Relaxed structures: amorphous B60N25Si15 at 1.885 g/cm³

A learned potential made each cell by melting and quenching, and DFT then relaxed it at 0 K.

A cell of the glass, at a fixed density (B59N25Si15), relaxed in r2SCAN+rVV10:
99
Lattice="10.7475 0 0 0 10.7475 0 0 0 10.7475" pbc="T T T"
Si 8.446 2.091 0.2
B 5.108 7.356 0.417
B 7.442 10.071 0.422
N 2.413 0.991 0.539
Si 1.105 3.996 0.68
Si 2.995 2.651 0.789
B 8.949 7.067 0.839
B 0.743 6.9 0.896
N 8.021 0.533 1.017
B 8.854 3.927 1.147
Si 4.858 5.464 1.074
N 1.489 9.518 1.062
B 1.949 0.093 1.578
N 10.2 6.889 1.619
N 2.012 7.179 1.593
N 7.697 7.366 1.591
B 7.529 8.814 1.643
B 2.053 8.52 2.003
B 8.218 0.191 2.448
Si 2.82 5.847 2.39
B 8.091 4.698 2.514
B 1.383 4.429 2.584
B 6.275 4.931 2.569
B 7.378 6.417 2.731
N 7.688 9.614 2.855
B 10.248 6.401 3.021
Si 2.968 3.256 3.206
N 2.411 9.021 3.306
B 2.044 10.424 3.405
B 7.146 3.821 3.613
B 0.945 5.711 3.691
B 8.774 5.977 3.735
B 9.016 0.66 3.915
B 5.762 6.03 3.915
B 1.133 3.972 4.145
B 4.014 6.065 4.1
N 10.3 1.271 4.155
B 8.692 4.226 4.174
B 7.751 9.429 4.314
B 2.39 6.475 4.411
B 4.157 4.204 4.494
B 5.81 4.254 4.473
B 7.331 6.823 4.516
B 2.495 8.152 4.475
Si 10.24 3.008 4.571
N 1.753 0.104 4.799
N 8.264 10.673 4.972
N 7.404 8.256 5.068
B 0.578 0.848 5.156
B 7.388 3.949 5.353
B 1.545 5.073 5.448
B 8.277 5.579 5.43
B 3.258 5.402 5.499
B 6.511 5.534 5.523
N 2.665 8.732 5.775
B 2.324 10.117 5.982
B 7.997 0.327 6.329
B 10.333 2.507 6.547
N 0.392 1.276 6.552
Si 8.08 2.488 6.762
Si 7.321 8.395 6.788
N 3.695 5.975 6.918
B 8.95 6.155 6.915
B 0.795 4.807 7.112
Si 5.53 5.993 7.244
Si 3.022 7.727 7.194
N 7.553 10.074 7.298
N 2.353 10.698 7.352
N 5.839 7.79 7.514
B 1.27 0.907 7.627
N 8.554 7.416 7.563
B 10.228 3.575 7.761
B 4.654 8.574 7.828
B 9.996 5.282 7.875
Si 2.613 5.267 8.329
B 1.804 7.217 8.608
N 4.477 9.811 8.62
B 3.201 10.541 8.579
B 0.688 5.936 8.675
B 7.716 10.036 8.748
B 5.848 4.514 8.799
B 8.84 7.79 8.946
Si 7.469 3.302 9.007
N 1.165 1.375 9.053
B 9.307 4.141 9.062
N 9.025 9.332 9.206
B 9.84 5.735 9.605
Si 10.561 2.441 9.696
B 2.255 0.737 9.806
B 5.413 9.562 9.758
N 6.795 10.125 9.823
Si 4.169 4.185 9.867
B 10.173 9.447 9.864
B 1.126 7.369 10.034
N 9.037 6.937 10.071
B 0.629 5.607 10.381
B 9.982 4.427 10.728
N 5.088 8.55 10.705
B 0.766 8.976 10.724

A cell of the glass, at a fixed density (B61N25Si15), relaxed in r2SCAN+rVV10:
101
Lattice="10.8022 0 0 0 10.8022 0 0 0 10.8022" pbc="T T T"
B 4.964 5.762 0.009
B 3.888 8.933 0.115
B 5.496 8.327 0.184
Si 9.895 9.268 0.205
N 5.804 1.855 0.399
N 5.358 4.369 0.382
B 4.847 2.964 0.471
N 1.169 4.228 0.475
B 8.086 10.354 0.482
B 1.891 0.091 0.63
N 5.741 6.898 0.575
B 7.208 1.979 0.737
B 6.761 4.38 0.689
N 3.462 2.562 0.809
N 7.719 3.299 0.772
B 3.036 1.193 0.855
B 5.097 9.842 0.943
N 8.086 0.843 1.129
N 1.531 6.816 1.112
N 9.845 7.664 1.073
B 0.477 7.766 1.106
B 1.786 5.416 1.204
N 7.602 5.441 1.213
B 8.586 4.335 1.346
B 0.975 9.579 1.275
B 6.91 6.676 1.442
B 2.389 3.364 1.464
Si 2.615 8.167 1.485
B 0.308 3.491 1.563
N 9.883 4.221 1.964
N 1.234 2.536 2.096
N 2.688 4.722 2.082
B 1.644 1.119 2.27
N 7.311 7.629 2.458
Si 9.027 7.697 2.587
B 5.294 9.685 2.594
Si 8.074 0.551 2.855
B 0.765 10.352 2.887
N 3.261 7.84 3.083
B 9.934 4.89 3.282
B 6.333 8.411 3.303
B 3.192 5.063 3.375
N 9.669 6.319 3.544
B 4.494 8.558 3.538
Si 9.674 9.801 3.62
B 6.541 10.271 3.552
B 1.879 0.219 3.861
B 3.012 6.687 3.933
B 3.416 0.762 3.952
Si 4.408 2.386 4.006
B 4.663 10.398 4.026
Si 6.729 1.884 4.202
N 3.807 4.032 4.235
N 10.264 4.112 4.401
B 0.761 10.058 4.591
B 9.93 6.719 4.842
B 5.39 7.932 4.839
B 6.767 9.126 4.951
B 6.068 10.739 5.17
B 10.506 3.297 5.326
B 10.461 9.134 5.425
B 5.114 9.48 5.648
B 3.582 3.928 5.668
N 4.92 6.95 5.894
Si 8.465 8.77 5.945
Si 3.163 6.625 5.992
B 10.063 7.548 6.113
Si 6.458 1.58 6.396
B 0.569 10.241 6.425
Si 4.143 1.997 6.455
N 2.925 4.916 6.485
B 0.368 2.444 6.554
B 5.109 8.142 6.736
N 1.502 3.008 7.188
B 10.263 8.758 7.208
B 0.077 0.886 7.293
B 2.17 4.258 7.533
B 1.661 0.075 7.671
B 3.33 0.641 7.8
B 8.655 9.538 7.894
Si 2.278 7.675 8.01
B 0.98 9.285 8.025
N 5.636 8.032 8.114
B 9.545 0.252 8.239
Si 7.663 0.804 8.221
B 1.129 2.03 8.161
Si 6.819 9.09 8.762
N 2.07 4.613 8.939
B 10.088 9.42 8.929
B 0.39 10.773 8.973
B 4.378 0.255 9.124
B 2.724 5.921 9.144
B 6.062 0.066 9.172
Si 4.236 7.841 9.185
N 1.142 2.329 9.583
N 3.97 6.176 9.802
B 1.465 3.729 9.928
B 1.127 0.986 10.142
B 6.57 9.819 10.65
B 5.368 0.519 10.692
B 3.758 10.639 10.775

A cell of the glass, at a fixed density (B61N25Si15), relaxed in r2SCAN+rVV10:
101
Lattice="10.8022 0 0 0 10.8022 0 0 0 10.8022" pbc="T T T"
N 7.044 4.766 0.121
N 8.384 10.191 0.111
B 2.425 2.586 0.426
N 1.292 3.571 0.504
N 9.583 4.178 0.631
Si 4.128 6.258 0.593
B 0.516 0.838 0.684
Si 5.354 4.345 0.722
B 2.211 0.93 0.804
B 10.716 3.246 0.894
B 8.171 4.422 1.061
N 10.461 1.868 1.313
B 2.617 10.119 1.346
Si 1.852 8.295 1.42
B 4.788 2.662 1.62
B 8.37 10.239 1.607
B 3.316 1.947 1.886
Si 5.609 10.174 1.925
Si 6.705 7.451 2.055
B 3.364 7.212 2.195
B 4.867 1.189 2.392
B 9.626 1.488 2.399
N 9.265 0.09 2.511
B 3.259 0.311 2.501
N 7.899 4.619 2.492
B 7.44 9.253 2.558
B 4.747 8.027 3.032
B 7.567 5.942 3.058
B 8.921 9.746 3.3
N 9.031 2.391 3.36
B 8.365 3.669 3.438
B 3.261 6.14 3.376
Si 0.484 8.37 3.46
B 6.162 8.877 3.526
B 3.609 1.506 3.581
B 2.592 0.147 4.168
N 3.447 5.341 4.37
N 7.856 6.258 4.434
B 1.357 10.005 4.592
B 9.328 2.743 4.747
B 5.14 8.14 4.7
B 9.404 8.853 4.663
N 8.422 3.884 4.891
B 10.631 7.529 5.093
B 8.078 7.653 5.125
Si 3.756 2.5 5.279
B 6.681 8.727 5.31
B 3.751 4.526 5.399
B 8.219 5.201 5.359
N 10.471 2.286 5.471
B 0.146 9.21 5.453
B 0.038 0.861 5.72
B 2.867 10.287 5.704
B 9.652 10.414 5.813
B 0.683 3.099 5.993
N 10.424 6.448 6.006
B 1.722 0.912 6.176
N 2.074 2.463 6.211
Si 7.67 10.234 6.309
B 5.241 8.204 6.396
N 4.754 1.806 6.511
Si 5.476 0.241 6.703
N 0.831 4.345 6.712
B 4.075 9.627 6.735
B 0.593 5.767 6.794
Si 8.8 6.499 6.799
B 7.273 8.135 6.773
B 2.175 3.853 6.946
B 3.508 4.806 7.072
Si 10.73 9.489 7.41
B 2.575 10.489 7.382
B 2.698 6.107 7.804
N 1.393 6.562 7.792
B 4.28 1.551 7.899
Si 5.487 6.871 7.888
N 1.419 9.953 8.175
B 4.095 10.692 8.249
B 7.833 7.759 8.335
B 3.912 3.98 8.455
B 4.087 5.694 8.543
N 4.191 2.647 8.849
B 9.296 7.013 8.869
B 9.63 8.694 8.921
N 6.764 7.011 9.273
Si 0.675 7.063 9.331
N 8.908 6.036 9.908
Si 1.48 9.815 9.876
B 4.169 10.365 9.897
B 3.4 4.903 10.007
B 7.499 5.828 10.034
B 3.603 3.061 10.11
N 0.511 5.595 10.216
B 9.653 9.901 10.203
N 1.484 8.156 10.396
B 9.947 5.244 10.534
B 1.634 4.747 10.555
B 7.069 10.025 10.586
N 0.062 10.571 10.587
Si 5.77 7.779 10.726
B 5.521 9.768 10.682
N 2.879 10.562 10.67

A cell of the glass, at a fixed density (B61N25Si15), relaxed in r2SCAN+rVV10:
101
Lattice="10.8022 0 0 0 10.8022 0 0 0 10.8022" pbc="T T T"
B 2.929 6.386 0.064
B 9.897 7.568 0.125
Si 0.95 4.274 0.286
N 10.124 9.045 0.26
N 1.984 5.586 0.393
B 5.602 7.12 0.542
N 9.067 6.471 0.638
N 6.67 6.876 1.2
B 10.158 9.974 1.353
Si 2.632 2.187 1.489
N 8.264 2.948 1.557
B 9.489 3.336 1.623
B 7.944 6.531 1.65
N 0 3.745 1.676
N 2.094 0.514 1.882
B 4.529 1.824 1.959
B 0.853 10.576 2.017
N 4.598 0.398 2.131
N 7.106 0.356 2.376
B 3.289 10.589 2.365
N 5.545 2.721 2.513
Si 7.206 2.088 2.563
N 9.249 9.726 2.559
B 5.809 10.554 2.584
N 2.234 3.412 2.707
B 0.832 3.697 2.888
B 8.066 10.283 3.039
N 8.197 6.173 3.092
N 3.236 9.337 3.107
N 0.793 9.533 3.063
N 5.744 9.34 3.332
B 4.991 3.731 3.417
B 10.272 9.043 3.382
B 3.26 4.137 3.481
B 4.467 8.759 3.607
B 1.952 8.857 3.58
B 8.375 5.01 3.809
N 7.827 2.242 4.153
N 0.369 4.085 4.166
N 10.029 7.95 4.274
B 6.875 8.938 4.264
N 2.71 5.158 4.407
Si 8.302 7.427 4.441
N 4.522 7.635 4.527
N 1.746 7.749 4.486
B 8.118 3.574 4.695
B 9.845 4.31 4.791
B 1.342 4.895 4.854
B 0.405 7.319 4.881
B 7.678 10.283 5.015
Si 6.107 4.373 5.107
Si 3.108 6.787 5.084
B 7.45 1.252 5.154
B 5.768 7.624 5.271
B 5.797 1.207 5.669
Si 9.519 10.774 5.748
B 0.28 5.888 5.904
B 4.246 1.511 6.034
B 6.42 6.164 6.014
B 9.17 3.404 6.126
B 6.71 9.092 6.082
B 9.458 5.269 6.229
B 8.168 6.473 6.172
B 10.23 1.791 6.299
B 5.441 2.834 6.363
B 2.782 1.596 6.755
B 6.844 1.783 6.826
B 8.517 1.944 6.84
B 1.102 2.097 6.824
Si 1.832 5.268 7.138
B 3.027 6.884 7.144
B 5.916 7.532 7.063
B 7.811 8.062 7.127
Si 5.811 10.613 7.07
B 2.338 3.308 7.264
B 3.977 2.702 7.41
B 10.597 5.548 7.513
B 7.142 6.472 7.546
B 9.197 4.27 7.654
B 9.418 0.82 7.776
B 2.662 8.401 7.847
Si 9.177 9.561 7.826
B 4.342 7.641 7.858
B 1.819 0.609 7.984
B 0.173 1.378 7.987
B 1.007 3.035 8.343
Si 6.08 2.838 8.462
B 1.811 9.689 8.456
B 3.295 1.371 8.554
B 10.49 3.978 8.672
Si 7.668 4.942 8.803
B 10.653 6.08 9.063
Si 4.956 0.429 9.16
B 2.175 2.421 9.432
Si 0.094 9.013 9.395
Si 4.034 8.987 9.405
N 10.691 7.295 9.713
N 10.377 4.782 10.004
B 9.007 5.394 10.422
B 4.193 7.394 10.532
N 1.952 2.837 10.794
